Relaxed crystal structures

MgCdI4 (R-3m), relaxed in HSE06+D3:
{"group": "R-3m", "cell": {"a": 4.144, "c": 40.234}, "sites": [["Mg", "3a", 0, 0, 0], ["Cd", "3b", 0, 0, 0.5], ["I", "6c", 0, 0, 0.2099], ["I", "6c", 0, 0, 0.3741]]}

MgCdCl4 (R-3m), relaxed in HSE06+D3:
{"group": "R-3m", "cell": {"a": 3.71, "c": 34.644}, "sites": [["Mg", "3a", 0, 0, 0], ["Cd", "3b", 0, 0, 0.5], ["Cl", "6c", 0, 0, 0.2096], ["Cl", "6c", 0, 0, 0.3714]]}

Mg2CdCl6 (P-31m), relaxed in HSE06+D3:
{"group": "P-31m", "cell": {"a": 6.366, "c": 5.763}, "sites": [["Cd", "1a", 0, 0, 0], ["Mg", "2c", "1/3", "2/3", 0], ["Cl", "6k", 0.3483, 0, 0.2405]]}

CdBrCl (R3m), relaxed in HSE06+D3:
{"group": "R3m", "cell": {"a": 3.906, "c": 18.011}, "sites": [["Cd", "3a", 0, 0, 0], ["Cl", "3a", 0, 0, 0.256], ["Br", "3a", 0, 0, 0.7544]]}

CdZnCl4 (P-42m), relaxed in HSE06+D3:
{"group": "P-42m", "cell": {"a": 5.44, "c": 5.313}, "sites": [["Zn", "1a", 0, 0, 0], ["Cd", "1d", 0.5, 0.5, 0], ["Cl", "4n", 0.2345, 0.2345, 0.2617]]}

MgCdCl4 (P2/m), relaxed in HSE06+D3:
{"group": "P2/m", "cell": {"a": 6.467, "b": 3.709, "c": 6.147, "beta": 110.3}, "sites": [["Cd", "1a", 0, 0, 0], ["Mg", "1e", 0.5, 0.5, 0], ["Cl", "2m", 0.7325, 0, 0.2394], ["Cl", "2n", 0.2619, 0.5, 0.2438]]}

Mg2CdCl6 (C2/m), relaxed in HSE06+D3:
{"group": "C2/m", "cell": {"a": 6.369, "b": 11.029, "c": 6.145, "beta": 110.23}, "sites": [["Cd", "2a", 0, 0, 0], ["Mg", "4g", 0, 0.3335, 0], ["Cl", "4i", 0.7316, 0, 0.2414], ["Cl", "8j", 0.2543, 0.1742, 0.2395]]}
